Relaxed point defects in WB (I41/amd)

Each is one defect in a periodic cell, named by the atoms that it adds and removes. Nearby atoms may have rearranged, and its site needn't be the most stable one. Unless it was free, the lattice is the bulk crystal's, which may come from another functional.

Si in place of one B atom (B35SiW36), relaxed in r2SCAN:
72
Lattice="9.3879 0 0 0 9.3879 0 -4.694 -4.694 8.4454" pbc="T T T"
B 1.567 2.349 0.534
B 7.821 2.349 0.534
B 4.694 2.353 0.517
B 1.563 5.476 0.528
B 4.694 5.476 0.501
B 7.825 5.476 0.528
B 1.567 8.603 0.534
B 4.694 8.599 0.517
B 7.821 8.603 0.534
W 0 0.782 1.151
W 3.141 0.782 1.212
W 6.246 0.782 1.212
W 0 3.912 1.217
W 3.143 3.927 1.201
W 6.245 3.927 1.201
W 0 7.04 1.217
W 3.143 7.026 1.201
W 6.245 7.026 1.201
W -1.66 -0.844 2.993
W 1.66 -0.844 2.993
W 4.694 -0.792 3.008
W -1.66 2.408 2.993
W 1.66 2.408 2.993
W 4.694 2.356 3.008
W -1.573 5.476 3.01
W 1.573 5.476 3.01
W 4.694 5.476 2.993
Si 0 0.782 3.592
B 3.158 0.782 3.701
B 6.23 0.782 3.701
B 0 3.918 3.688
B 3.151 3.935 3.715
B 6.237 3.935 3.715
B 0 7.035 3.688
B 3.151 7.018 3.715
B 6.237 7.018 3.715
B -1.568 -2.352 4.755
B 1.568 -2.352 4.755
B 4.694 -2.362 4.755
B -1.647 0.782 4.812
B 1.647 0.782 4.812
B 4.694 0.782 4.76
B -1.568 3.916 4.755
B 1.568 3.916 4.755
B 4.694 3.927 4.755
W 3.148 -0.799 5.448
W 6.24 -0.799 5.448
W 3.148 2.364 5.448
W 6.24 2.364 5.448
W 0 5.476 5.442
W 3.133 5.476 5.449
W 6.255 5.476 5.449
W 0 -0.809 5.455
W 0 2.373 5.455
W -1.568 -2.349 7.234
W 1.568 -2.349 7.234
W 4.694 -2.341 7.228
W -1.578 0.782 7.228
W 1.578 0.782 7.228
W 4.694 0.782 7.238
W -1.568 3.913 7.234
W 1.568 3.913 7.234
W 4.694 3.905 7.228
B -3.121 -3.912 7.908
B 0 -3.912 7.915
B 3.121 -3.912 7.908
B -3.131 -0.784 7.921
B 0 -0.778 7.904
B 3.131 -0.784 7.921
B -3.131 2.349 7.921
B 0 2.343 7.904
B 3.131 2.349 7.921
